Relaxed structures: Fm-3m Al(111) on P-3m1 SrMg2As2(0001)

7 cells of Al(111) on 3 of SrMg2As2(0001), with [2-31] along [1-100]; the film is strained by +2.5% and +2.5% in the plane and −1.8% along its normal. The learned potential PET-MAD placed the film on the substrate, for up to three pairs of terminations. DFT then relaxed up to 6 Å on each side of the interface, with the rest of the substrate held and the rest of the film rigid, and the same atoms of each slab alone.

The interface (Al42As18Mg18Sr9), relaxed in r2SCAN+rVV10:
87
Lattice="0 7.6245 0 -6.603 -3.8122 0 0 0 48" pbc="T T F"
Mg -4.406 -2.538 7.01
Mg -2.205 1.274 7.01
Mg -0.004 5.087 7.01
As -2.204 -1.269 7.596
As -4.405 2.544 7.596
As -0.003 2.544 7.596
Sr -6.602 -3.808 9.607
Sr -4.401 0.004 9.607
Sr -2.2 3.816 9.607
As -4.402 -2.542 11.526
As -2.201 1.271 11.526
As 0 5.083 11.526
Mg -2.201 -1.271 12.333
Mg -4.402 2.541 12.333
Mg 0 2.542 12.333
Mg -4.402 -2.542 14.231
Mg -2.201 1.271 14.231
Mg 0 5.083 14.231
As -2.201 -1.271 15.038
As -4.402 2.541 15.038
As 0 2.542 15.038
Sr -4.402 0 16.976
Sr 0 0 16.976
Sr -2.201 3.812 16.976
As -4.402 -2.542 18.915
As -2.201 1.271 18.915
As 0 5.083 18.915
Mg -2.201 -1.271 19.721
Mg -4.402 2.541 19.721
Mg 0 2.542 19.721
Mg -4.402 -2.542 21.62
Mg -2.201 1.271 21.62
Mg 0 5.083 21.62
As -6.598 -1.274 22.425
As -2.206 -1.272 22.424
As -4.401 2.548 22.424
Sr -4.414 0.01 24.351
Sr -2.187 3.821 24.352
Sr 0 7.611 24.351
As -2.201 1.274 26.194
As -6.6 1.273 26.269
As -4.4 -2.536 26.448
Mg -2.131 -1.192 27.08
Mg -4.366 2.45 27.088
Mg -0.099 2.562 27.085
Al -4.402 -2.52 29.028
Al -3.464 0.191 29.68
Al -0.612 0.763 29.686
Al -2.546 2.948 29.694
Al -6.248 -0.343 29.795
Al -5.373 2.413 29.801
Al -1.596 5.623 29.797
Al -5.972 -2 31.989
Al -3.191 -1.449 31.983
Al -5.025 0.749 32.035
Al -2.221 1.28 31.994
Al -4.097 3.492 31.99
Al -1.283 3.992 32.031
Al -0.356 6.751 32.038
Al -4.744 -0.904 34.302
Al -1.914 -0.36 34.302
Al -3.801 1.819 34.302
Al -0.971 2.363 34.302
Al -5.687 3.997 34.302
Al -2.857 4.542 34.302
Al -0.027 5.086 34.302
Al -4.429 -2.538 36.557
Al -6.316 -0.36 36.557
Al -3.486 0.185 36.557
Al -0.656 0.73 36.557
Al -5.373 2.363 36.557
Al -2.543 2.908 36.557
Al -1.6 5.631 36.557
Al -6 -1.995 38.809
Al -3.171 -1.451 38.809
Al -5.057 0.728 38.809
Al -2.227 1.272 38.809
Al -4.114 3.451 38.809
Al -1.284 3.995 38.809
Al -0.341 6.718 38.809
Al -4.739 -0.902 41.092
Al -1.909 -0.358 41.092
Al -3.796 1.821 41.092
Al -0.966 2.365 41.092
Al -5.682 3.999 41.092
Al -2.852 4.544 41.092
Al -0.022 5.088 41.092

The strained slab of Fm-3m Al(111) alone (Al42), relaxed in r2SCAN+rVV10:
42
Lattice="0 7.6245 0 -6.603 -3.8122 0 0 0 25.6" pbc="T T F"
Al -4.394 -2.492 7.08
Al -6.28 -0.314 7.08
Al -3.45 0.231 7.08
Al -0.62 0.775 7.08
Al -5.337 2.409 7.08
Al -2.507 2.954 7.08
Al -1.564 5.677 7.08
Al -5.982 -1.96 9.388
Al -3.152 -1.415 9.388
Al -5.038 0.763 9.388
Al -2.209 1.308 9.388
Al -4.095 3.486 9.388
Al -1.265 4.031 9.388
Al -0.322 6.754 9.388
Al -4.727 -0.878 11.673
Al -1.897 -0.333 11.673
Al -3.783 1.845 11.673
Al -0.954 2.39 11.673
Al -5.67 4.024 11.673
Al -2.84 4.568 11.673
Al -0.01 5.113 11.673
Al -4.412 -2.512 13.928
Al -6.299 -0.333 13.928
Al -3.469 0.211 13.928
Al -0.639 0.756 13.928
Al -5.356 2.39 13.928
Al -2.526 2.934 13.928
Al -1.583 5.657 13.928
Al -5.983 -1.969 16.18
Al -3.153 -1.425 16.18
Al -5.04 0.754 16.18
Al -2.21 1.299 16.18
Al -4.097 3.477 16.18
Al -1.267 4.022 16.18
Al -0.324 6.745 16.18
Al -4.722 -0.876 18.463
Al -1.892 -0.331 18.463
Al -3.778 1.847 18.463
Al -0.948 2.392 18.463
Al -5.665 4.026 18.463
Al -2.835 4.57 18.463
Al -0.005 5.115 18.463
